Relaxed structures: Pnma ScAlO3(001) on F-43m ZnTe(110)

2 cells of ScAlO3(001) on 3 of ZnTe(110), with [010] along [1-1-2]; the film is strained by +3.8% and +0.9% in the plane and −1.5% along its normal. The learned potential PET-MAD placed the film on the substrate, for up to three pairs of terminations. DFT then relaxed up to 6 Å on each side of the interface, with the rest of the substrate held and the rest of the film rigid, and the same atoms of each slab alone.

The interface (32 Al, 96 O, 32 Sc, 27 Te and 27 Zn atoms), relaxed in r2SCAN+rVV10:
214
Lattice="4.303 6.0853 0 -8.606 6.0853 0 0 0 51.2" pbc="T T F"
Te -2.155 4.4 6.695
Te 2.148 4.4 6.695
Te -2.155 10.485 6.695
Zn -4.308 5.62 7.423
Zn -0.005 5.62 7.423
Zn -4.308 11.705 7.423
Zn -2.153 3.059 8.956
Zn 2.15 3.059 8.956
Zn -2.153 9.144 8.956
Te -0.003 1.528 9.061
Te -4.306 7.613 9.061
Te -0.003 7.614 9.061
Te -2.151 4.547 11.164
Te 2.152 4.547 11.164
Zn -4.302 6.075 11.208
Zn 0.001 6.075 11.208
Te -2.151 10.633 11.164
Zn -4.302 12.16 11.208
Te 0 1.521 13.33
Zn -2.151 3.043 13.33
Zn 2.151 3.043 13.33
Te -4.303 7.607 13.33
Te 0 7.607 13.33
Zn -2.151 9.128 13.33
Zn 0 0 15.482
Te -6.454 4.564 15.482
Te -2.151 4.564 15.482
Te 2.151 4.564 15.482
Zn -4.303 6.085 15.482
Zn 0 6.085 15.482
Te 0 1.521 17.633
Zn -2.151 3.043 17.633
Zn 2.151 3.043 17.633
Te -4.303 7.607 17.633
Te 0 7.607 17.633
Zn -2.151 9.128 17.633
Te -6.449 4.6 19.736
Te -2.187 4.593 19.729
Zn 0.015 6.008 19.729
Te 2.192 4.541 19.827
Zn -8.582 6.082 19.757
Zn -4.332 6.189 19.905
Zn -2.08 2.831 21.643
Te -0.07 7.672 21.735
Zn -2.23 9.089 21.776
Te 0.143 1.486 21.917
Zn 2.118 3.226 22.143
Te -4.348 7.606 22.201
Te -1.87 4.223 23.781
Zn -0.52 6.375 23.907
Te -2 10.439 24.011
Zn -4.168 12.041 23.987
Te 1.892 5.142 24.052
Zn -3.983 5.639 24.11
O -1.096 6.763 25.784
O -8.027 6.177 25.886
O -3.623 3.026 26.046
O -3.594 5.751 26.124
O -5.264 9.421 26.062
O 0.808 2.599 26.346
Sc 0.732 7.224 26.609
Sc -3.585 10.298 26.606
Al 1.758 4.186 26.698
Sc -1.947 4.405 26.725
Al -4.783 4.175 26.811
Al -2.557 7.245 26.813
Sc -6.134 7.603 26.799
Al -0.374 1.23 26.889
O 2.525 5.991 27.214
O -1.872 8.987 27.228
O -1.511 2.517 27.623
O 0.105 4.831 27.552
O -5.855 5.536 27.582
O -4.164 7.759 27.71
O -2.047 6.257 28.23
O 2.272 3.344 28.334
O -3.692 4.072 28.306
O 0.637 1.001 28.364
O 0.353 7.472 28.563
O -3.921 10.502 28.592
Sc 0.338 3.003 28.998
Sc -4.018 5.997 29.023
Al -0.483 5.761 29.115
Al -2.62 2.748 29.163
Al -6.931 5.781 29.167
Al -4.768 8.816 29.17
Sc 3.026 5.554 29.271
Sc -1.264 8.623 29.312
O -1.34 4.101 29.739
O -5.65 7.144 29.752
O -1.64 1.408 30.086
O -5.904 4.469 30.077
O 1.085 5.234 30.064
O -3.194 8.297 30.092
O -1.055 6.77 30.631
O -3.76 2.942 30.655
O -8.058 5.974 30.677
O -5.345 9.8 30.677
O 0.791 2.598 30.99
O -3.512 5.641 30.99
Sc 0.89 7.09 31.449
Sc -3.412 10.133 31.449
Al -0.482 1.215 31.578
Al -4.785 4.258 31.578
Al 1.67 4.255 31.577
Al -2.633 7.298 31.577
Sc -1.852 4.467 31.707
Sc -6.155 7.51 31.707
O 2.548 5.916 32.166
O -1.755 8.959 32.166
O -1.523 2.521 32.51
O 0.081 4.801 32.507
O -5.826 5.564 32.51
O -4.221 7.844 32.507
O 0.63 0.999 33.074
O 2.233 3.28 33.076
O -3.673 4.042 33.074
O -2.07 6.323 33.076
O 0.396 7.436 33.418
O -3.907 10.478 33.418
Sc 0.298 2.945 33.878
Sc -4.005 5.988 33.878
Al -2.635 2.736 34.006
Al -6.937 5.779 34.006
Al -0.482 5.777 34.007
Al -4.785 8.819 34.007
Sc 3.041 5.569 34.132
Sc -1.262 8.611 34.132
O -1.36 4.121 34.593
O -5.663 7.164 34.593
O -1.593 1.43 34.937
O -5.896 4.473 34.937
O 1.108 5.232 34.935
O -3.195 8.275 34.935
O -3.747 2.95 35.5
O -8.05 5.993 35.5
O -1.045 6.754 35.503
O -5.348 9.796 35.503
O 0.791 2.598 35.844
O -3.512 5.641 35.844
Sc 0.89 7.09 36.303
Sc -3.412 10.133 36.303
Al -0.482 1.215 36.432
Al -4.785 4.258 36.432
Al 1.67 4.255 36.431
Al -2.633 7.298 36.431
Sc -1.852 4.467 36.561
Sc -6.155 7.51 36.561
O 2.548 5.916 37.021
O -1.755 8.959 37.021
O -1.523 2.521 37.364
O 0.081 4.801 37.361
O -5.826 5.564 37.364
O -4.221 7.844 37.361
O 0.63 0.999 37.928
O 2.233 3.28 37.93
O -3.673 4.042 37.928
O -2.07 6.323 37.93
O 0.396 7.436 38.272
O -3.907 10.478 38.272
Sc 0.298 2.945 38.732
Sc -4.005 5.988 38.732
Al -2.635 2.736 38.86
Al -6.937 5.779 38.86
Al -0.482 5.777 38.861
Al -4.785 8.819 38.861
Sc 3.041 5.569 38.986
Sc -1.262 8.611 38.986
O -1.36 4.121 39.447
O -5.663 7.164 39.447
O -1.617 1.406 39.781
O -5.92 4.449 39.781
O 1.112 5.262 39.78
O -3.191 8.305 39.78
O -1.049 6.79 40.35
O -5.352 9.833 40.35
O -3.776 2.933 40.351
O -8.079 5.975 40.351
O 0.804 2.585 40.69
O -3.498 5.628 40.69
Sc 0.9 7.082 41.119
Sc -3.403 10.125 41.119
Al -0.466 1.212 41.292
Al 1.677 4.241 41.291
Al -4.769 4.255 41.292
Al -2.626 7.283 41.291
Sc -1.865 4.476 41.455
Sc -6.168 7.519 41.455
O 2.51 5.945 41.891
O -1.793 8.988 41.891
O -1.554 2.495 42.103
O 0.106 4.846 42.1
O -5.857 5.538 42.103
O -4.197 7.889 42.1
O 0.661 0.979 42.809
O 2.272 3.256 42.807
O -3.642 4.022 42.809
O -2.031 6.298 42.807
O 0.288 7.516 43.51
O -4.015 10.558 43.51
Al -2.518 2.704 43.643
Al -6.82 5.747 43.643
Al -0.411 5.681 43.643
Al -4.714 8.723 43.643
Sc 0.263 2.969 43.713
Sc -4.04 6.011 43.713
Sc 2.787 5.752 43.874
Sc -1.516 8.795 43.874
O -1.393 4.142 44.149
O -5.696 7.185 44.149
O -1.36 1.562 44.505
O -5.663 4.604 44.505
O 1.052 4.968 44.502
O -3.251 8.011 44.502

The strained slab of Pnma ScAlO3(001) alone (32 Al, 96 O and 32 Sc atoms), relaxed in r2SCAN+rVV10:
160
Lattice="4.303 6.0853 0 -8.606 6.0853 0 0 0 32" pbc="T T F"
O -3.521 3.078 6.728
O -7.824 6.121 6.728
O -1.101 6.498 6.729
O -5.403 9.541 6.729
O 0.766 2.613 7.072
O -3.538 5.656 7.072
Sc 0.65 7.259 7.341
Sc -3.652 10.302 7.341
Sc -1.894 4.494 7.497
Sc -6.197 7.537 7.497
Al -0.363 1.173 7.587
Al -4.666 4.216 7.587
Al 1.747 4.157 7.588
Al -2.556 7.199 7.588
O 2.441 5.992 7.741
O -1.862 9.034 7.742
O -1.489 2.498 8.406
O 0.122 4.775 8.408
O -5.792 5.54 8.406
O -4.181 7.817 8.408
O 0.597 0.974 9.127
O 2.255 3.316 9.127
O -3.705 4.017 9.126
O -2.048 6.36 9.127
O 0.359 7.463 9.324
O -3.944 10.506 9.324
Sc 0.284 2.953 9.774
Sc -4.018 5.995 9.774
Al -2.615 2.731 9.924
Al -6.918 5.774 9.924
Al -0.473 5.759 9.924
Al -4.776 8.802 9.924
Sc 3.058 5.557 10.099
Sc -1.246 8.598 10.098
O -1.342 4.102 10.529
O -5.645 7.145 10.529
O -1.621 1.41 10.862
O -5.924 4.452 10.861
O 1.105 5.263 10.862
O -3.199 8.306 10.862
O -3.765 2.923 11.437
O -8.068 5.965 11.437
O -1.037 6.778 11.438
O -5.34 9.821 11.438
O 0.794 2.595 11.772
O -3.509 5.637 11.772
Sc 0.893 7.086 12.231
Sc -3.41 10.129 12.231
Al -0.48 1.211 12.36
Al -4.783 4.254 12.36
Al 1.672 4.251 12.358
Al -2.631 7.294 12.358
Sc -1.849 4.463 12.489
Sc -6.152 7.506 12.489
O 2.55 5.912 12.948
O -1.753 8.955 12.948
O -1.52 2.518 13.291
O 0.084 4.797 13.289
O -5.824 5.56 13.291
O -4.219 7.84 13.289
O 0.633 0.996 13.855
O 2.236 3.277 13.858
O -3.67 4.038 13.855
O -2.067 6.319 13.858
O 0.398 7.432 14.199
O -3.905 10.475 14.199
Sc 0.301 2.941 14.659
Sc -4.002 5.984 14.659
Al -2.632 2.733 14.787
Al -6.935 5.775 14.787
Al -0.479 5.773 14.788
Al -4.782 8.816 14.788
Sc 3.044 5.565 14.913
Sc -1.259 8.607 14.913
O -1.358 4.117 15.375
O -5.661 7.16 15.375
O -1.591 1.426 15.719
O -5.894 4.469 15.719
O 1.11 5.229 15.717
O -3.193 8.271 15.717
O -3.745 2.947 16.282
O -8.048 5.989 16.282
O -1.042 6.75 16.285
O -5.345 9.792 16.285
O 0.794 2.595 16.626
O -3.509 5.637 16.626
Sc 0.893 7.086 17.085
Sc -3.41 10.129 17.085
Al -0.48 1.211 17.213
Al -4.783 4.254 17.213
Al 1.672 4.251 17.212
Al -2.631 7.294 17.212
Sc -1.849 4.463 17.343
Sc -6.152 7.506 17.343
O 2.55 5.912 17.802
O -1.753 8.955 17.802
O -1.52 2.518 18.145
O 0.084 4.797 18.143
O -5.824 5.56 18.145
O -4.219 7.84 18.143
O 0.633 0.996 18.709
O 2.236 3.277 18.712
O -3.67 4.038 18.709
O -2.067 6.319 18.712
O 0.398 7.432 19.053
O -3.905 10.475 19.053
Sc 0.301 2.941 19.513
Sc -4.002 5.984 19.513
Al -2.632 2.733 19.641
Al -6.935 5.775 19.641
Al -0.479 5.773 19.642
Al -4.782 8.816 19.642
Sc 3.044 5.565 19.767
Sc -1.259 8.607 19.767
O -1.358 4.117 20.229
O -5.661 7.16 20.229
O -1.614 1.402 20.563
O -5.917 4.445 20.563
O 1.115 5.258 20.562
O -3.188 8.301 20.562
O -3.774 2.929 21.133
O -8.077 5.972 21.133
O -1.046 6.787 21.131
O -5.349 9.829 21.131
O 0.807 2.581 21.471
O -3.496 5.624 21.471
Sc 0.902 7.078 21.9
Sc -3.401 10.121 21.9
Al -0.463 1.209 22.073
Al 1.68 4.237 22.072
Al -4.766 4.251 22.073
Al -2.623 7.28 22.072
Sc -1.863 4.472 22.236
Sc -6.165 7.515 22.236
O 2.512 5.942 22.673
O -1.79 8.984 22.673
O -1.552 2.492 22.885
O 0.109 4.842 22.882
O -5.855 5.534 22.885
O -4.194 7.885 22.882
O 0.664 0.976 23.591
O 2.274 3.252 23.588
O -3.639 4.018 23.591
O -2.029 6.295 23.588
O 0.29 7.512 24.291
O -4.013 10.555 24.291
Al -2.515 2.7 24.425
Al -6.818 5.743 24.425
Al -0.408 5.677 24.424
Al -4.711 8.72 24.424
Sc 0.265 2.965 24.495
Sc -4.038 6.008 24.495
Sc 2.789 5.749 24.656
Sc -1.514 8.791 24.656
O -1.39 4.138 24.93
O -5.693 7.181 24.93
O -1.357 1.558 25.286
O -5.66 4.601 25.286
O 1.054 4.965 25.284
O -3.249 8.007 25.284
